Relaxed structures: P-62m Pd2Si(0001) on Fd-3m C(111)

1 cell of Pd2Si(0001) on 7 of C(111), with [11-20] along [2-31]; the film is strained by +3.0% and +3.0% in the plane and −5.7% along its normal. The learned potential PET-MAD placed the film on the substrate, for up to three pairs of terminations. DFT then relaxed up to 6 Å on each side of the interface, with the rest of the substrate held and the rest of the film rigid, and the same atoms of each slab alone.

The interface (98 C, 7 H, 24 Pd and 12 Si atoms), relaxed in r2SCAN+rVV10:
141
Lattice="-1.2582 6.5379 0 -5.0329 -4.3586 0 0 0 40.32" pbc="T T F"
H -5.031 -1.453 6.509
H -2.515 -1.453 6.509
H -3.773 0.726 6.509
H -1.257 0.726 6.509
H -5.031 2.905 6.509
H -2.515 2.905 6.509
H -1.257 5.085 6.509
C -5.032 -1.453 7.609
C -2.516 -1.453 7.609
C -3.774 0.726 7.609
C -1.258 0.726 7.609
C -5.032 2.905 7.609
C -2.516 2.905 7.609
C -1.258 5.085 7.609
C -5.032 -2.906 8.093
C -3.774 -0.727 8.093
C -1.258 -0.727 8.093
C -5.032 1.452 8.093
C -2.516 1.452 8.093
C -3.774 3.632 8.093
C -1.258 3.632 8.093
C -5.033 -2.906 9.635
C -3.775 -0.727 9.635
C -1.258 -0.727 9.635
C -5.033 1.453 9.635
C -2.516 1.453 9.635
C -3.775 3.632 9.635
C -1.258 3.632 9.635
C -3.774 -2.18 10.147
C -5.033 0 10.147
C -2.516 0 10.147
C -3.774 2.179 10.147
C -1.258 2.179 10.147
C -2.516 4.358 10.147
C -1.258 6.537 10.147
C -3.775 -2.179 11.685
C -5.033 0 11.685
C -2.517 0 11.685
C 0 0 11.685
C -3.775 2.179 11.685
C -1.258 2.179 11.685
C -2.517 4.359 11.685
C -5.033 -1.453 12.198
C -2.517 -1.453 12.198
C -3.775 0.726 12.198
C -1.258 0.726 12.198
C -5.033 2.906 12.198
C -2.517 2.906 12.198
C -1.258 5.085 12.198
C -5.033 -1.453 13.739
C -2.517 -1.453 13.739
C -3.775 0.726 13.739
C -1.258 0.726 13.739
C -5.033 2.906 13.739
C -2.517 2.906 13.739
C -1.258 5.085 13.739
C -5.033 -2.906 14.253
C -3.775 -0.726 14.253
C -1.258 -0.726 14.253
C -5.033 1.453 14.253
C -2.517 1.453 14.253
C -3.775 3.632 14.253
C -1.258 3.632 14.253
C -5.033 -2.906 15.794
C -3.775 -0.726 15.794
C -1.258 -0.726 15.794
C -5.033 1.453 15.794
C -2.517 1.453 15.794
C -3.775 3.632 15.794
C -1.258 3.632 15.794
C -3.775 -2.179 16.308
C -5.033 0 16.308
C -2.517 0 16.308
C 0 0 16.308
C -3.775 2.179 16.308
C -1.258 2.179 16.308
C -2.517 4.359 16.308
C -3.777 -2.183 17.845
C -2.512 0 17.837
C -2.512 4.355 17.844
C -5.033 -0.004 17.869
C -6.288 2.177 17.855
C -3.772 2.174 17.858
C -1.251 2.178 17.869
C -2.517 -1.455 18.303
C -5.028 -1.455 18.391
C -3.767 0.72 18.358
C -1.252 0.723 18.36
C -5.031 2.902 18.359
C -2.516 2.904 18.366
C -1.261 5.088 18.369
C -2.521 -1.457 19.811
C -3.76 0.719 19.948
C -1.259 0.715 19.943
C -5.021 2.892 19.925
C -5.024 -1.461 20.015
C -2.521 2.913 19.964
C -1.267 5.086 19.963
C -3.742 -0.744 20.375
C -1.299 -0.747 20.36
C -5.024 1.439 20.403
C -2.508 1.463 20.403
C -3.782 3.661 20.355
C -5.009 -2.935 20.459
C -1.27 3.642 20.469
Pd -2.556 -1.509 22.177
Si -4.27 -3.26 22.395
Pd -1.698 1.327 22.415
Si -1.54 3.845 22.428
Pd -4.614 1.06 22.478
Pd -4.823 -1.45 23.938
Si -2.915 0.16 24.001
Pd -3.246 2.964 24.044
Pd -1.796 5.832 24.023
Pd -4.577 0.883 25.617
Pd -1.528 1.429 25.635
Si -4.163 -3.376 25.711
Pd -2.599 -1.486 25.737
Si -1.626 3.911 25.743
Pd -4.865 -1.423 27.325
Si -2.902 0.279 27.325
Pd -3.39 2.832 27.325
Pd -1.705 5.963 27.325
Si -4.159 -3.352 28.969
Pd -2.561 -1.482 28.971
Pd -4.597 0.865 28.971
Pd -1.546 1.452 28.971
Si -1.643 3.911 28.97
Pd -4.861 -1.423 30.576
Si -2.901 0.279 30.609
Pd -3.395 2.829 30.576
Pd -1.707 5.965 30.576
Pd -2.552 -1.528 32.211
Pd -4.641 0.882 32.208
Pd -1.51 1.485 32.209
Si -4.16 -3.351 32.411
Si -1.643 3.912 32.409
Pd -4.78 -1.346 33.76
Si -2.9 0.28 33.839
Pd -3.372 2.719 33.762
Pd -1.81 6.004 33.761

The slab of Fd-3m C(111) alone (98 C and 7 H atoms), relaxed in r2SCAN+rVV10:
105
Lattice="-1.2582 6.5379 0 -5.0329 -4.3586 0 0 0 28" pbc="T T F"
H -5.031 -1.453 7.02
H -2.515 -1.453 7.02
H -3.773 0.726 7.02
H -1.257 0.726 7.02
H -5.031 2.905 7.02
H -2.515 2.905 7.02
H -1.257 5.085 7.02
C -5.032 -1.453 8.12
C -2.516 -1.453 8.12
C -3.774 0.726 8.12
C -1.258 0.726 8.12
C -5.032 2.905 8.12
C -2.516 2.905 8.12
C -1.258 5.085 8.12
C -5.032 -2.906 8.604
C -3.774 -0.727 8.604
C -1.258 -0.727 8.604
C -5.032 1.452 8.604
C -2.516 1.452 8.604
C -3.774 3.632 8.604
C -1.258 3.632 8.604
C -5.033 -2.906 10.146
C -3.775 -0.727 10.146
C -1.258 -0.727 10.146
C -5.033 1.453 10.146
C -2.516 1.453 10.146
C -3.775 3.632 10.146
C -1.258 3.632 10.146
C -3.774 -2.18 10.659
C -5.033 0 10.659
C -2.516 0 10.659
C -3.774 2.179 10.659
C -1.258 2.179 10.659
C -2.516 4.358 10.659
C -1.258 6.537 10.659
C -3.775 -2.179 12.196
C -5.033 0 12.196
C -2.517 0 12.196
C 0 0 12.196
C -3.775 2.179 12.196
C -1.258 2.179 12.196
C -2.517 4.359 12.196
C -5.033 -1.453 12.71
C -2.517 -1.453 12.71
C -3.775 0.726 12.71
C -1.258 0.726 12.71
C -5.033 2.906 12.71
C -2.517 2.906 12.71
C -1.258 5.085 12.71
C -5.033 -1.453 14.251
C -2.517 -1.453 14.251
C -3.775 0.726 14.251
C -1.258 0.726 14.251
C -5.033 2.906 14.251
C -2.517 2.906 14.251
C -1.258 5.085 14.251
C -5.033 -2.906 14.765
C -3.775 -0.726 14.765
C -1.258 -0.726 14.765
C -5.033 1.453 14.765
C -2.517 1.453 14.765
C -3.775 3.632 14.765
C -1.258 3.632 14.765
C -5.033 -2.906 16.306
C -3.775 -0.726 16.306
C -1.258 -0.726 16.306
C -5.033 1.453 16.306
C -2.517 1.453 16.306
C -3.775 3.632 16.306
C -1.258 3.632 16.306
C -3.775 -2.179 16.819
C -5.033 0 16.819
C -2.517 0 16.819
C 0 0 16.819
C -3.775 2.179 16.819
C -1.258 2.179 16.819
C -2.517 4.359 16.819
C -3.772 -2.179 18.378
C -5.033 0.001 18.373
C -2.515 0.002 18.382
C -6.288 2.18 18.378
C -3.774 2.179 18.379
C -1.256 2.179 18.376
C -2.516 4.36 18.379
C -5.032 -1.451 18.853
C -2.515 -1.451 18.86
C -3.776 0.727 18.858
C -1.255 0.727 18.858
C -5.03 2.906 18.858
C -2.515 2.906 18.857
C -1.256 5.085 18.857
C -1.262 5.09 20.541
C -5.037 -1.449 20.557
C -2.52 -1.45 20.551
C -3.781 0.73 20.555
C -1.266 0.726 20.553
C -5.038 2.908 20.554
C -2.521 2.909 20.56
C -5.04 -2.905 20.816
C -3.775 -0.723 20.82
C -1.263 -0.726 20.817
C -5.038 1.457 20.818
C -2.522 1.454 20.822
C -3.781 3.636 20.82
C -1.263 3.639 20.819

The strained slab of P-62m Pd2Si(0001) alone (24 Pd and 12 Si atoms), relaxed in r2SCAN+rVV10:
36
Lattice="-1.2582 6.5379 0 -5.0329 -4.3586 0 0 0 25.6" pbc="T T F"
Pd -2.889 -1.479 7.076
Pd -5.054 1.019 7.081
Pd -1.806 1.64 7.076
Si -4.507 -3.24 7.418
Si -1.99 4.026 7.41
Si -3.248 0.393 8.54
Pd -5.178 -1.279 8.68
Pd -0.843 -0.443 8.682
Pd -3.726 2.9 8.68
Pd -2.916 -1.355 10.315
Pd -4.928 0.976 10.309
Pd -1.905 1.559 10.316
Si -4.509 -3.243 10.424
Si -1.99 4.03 10.422
Pd -5.213 -1.309 11.987
Pd -0.794 -0.461 11.987
Si -3.249 0.393 11.987
Pd -3.737 2.946 11.987
Si -4.506 -3.238 13.631
Pd -2.908 -1.368 13.633
Pd -4.944 0.979 13.634
Pd -1.893 1.567 13.633
Si -1.99 4.025 13.633
Pd -5.208 -1.309 15.239
Pd -0.796 -0.458 15.238
Pd -3.742 2.943 15.238
Si -3.248 0.393 15.272
Pd -2.899 -1.414 16.873
Pd -4.988 0.996 16.87
Pd -1.857 1.599 16.871
Si -4.507 -3.237 17.074
Si -1.99 4.026 17.072
Pd -5.128 -1.232 18.422
Pd -0.899 -0.42 18.424
Pd -3.719 2.833 18.424
Si -3.247 0.394 18.501

The strained slab of P-62m Pd2Si(0001) alone (24 Pd and 12 Si atoms), relaxed in r2SCAN+rVV10:
36
Lattice="-1.2582 6.5379 0 -5.0329 -4.3586 0 0 0 25.6" pbc="T T F"
Si -1.023 3.642 7.089
Pd -4.172 0.916 7.158
Pd -0.551 1.193 7.158
Pd -3.38 4.459 7.159
Si -2.284 0.011 8.501
Si -4.8 2.917 8.502
Pd -4.319 -1.318 8.709
Pd -2.417 2.441 8.708
Pd -1.375 5.447 8.71
Si -1.022 3.641 10.31
Pd -4.102 0.981 10.373
Pd -0.54 1.099 10.372
Pd -3.471 4.489 10.371
Pd -4.363 -1.305 11.967
Si -2.284 0.009 11.965
Pd -2.38 2.468 11.967
Si -4.799 2.915 11.966
Pd -1.362 5.404 11.968
Pd -4.093 0.984 13.614
Pd -0.53 1.091 13.614
Si -1.025 3.643 13.614
Pd -3.482 4.491 13.614
Si -2.285 0.011 15.183
Si -4.8 2.914 15.186
Pd -4.372 -1.302 15.254
Pd -2.373 2.475 15.256
Pd -1.362 5.394 15.254
Pd -4.127 0.952 16.87
Pd -0.543 1.135 16.873
Pd -3.436 4.481 16.874
Si -1.024 3.642 17.031
Si -2.283 0.01 18.206
Si -4.799 2.916 18.199
Pd -4.257 -1.34 18.501
Pd -2.464 2.395 18.499
Pd -1.381 5.513 18.499
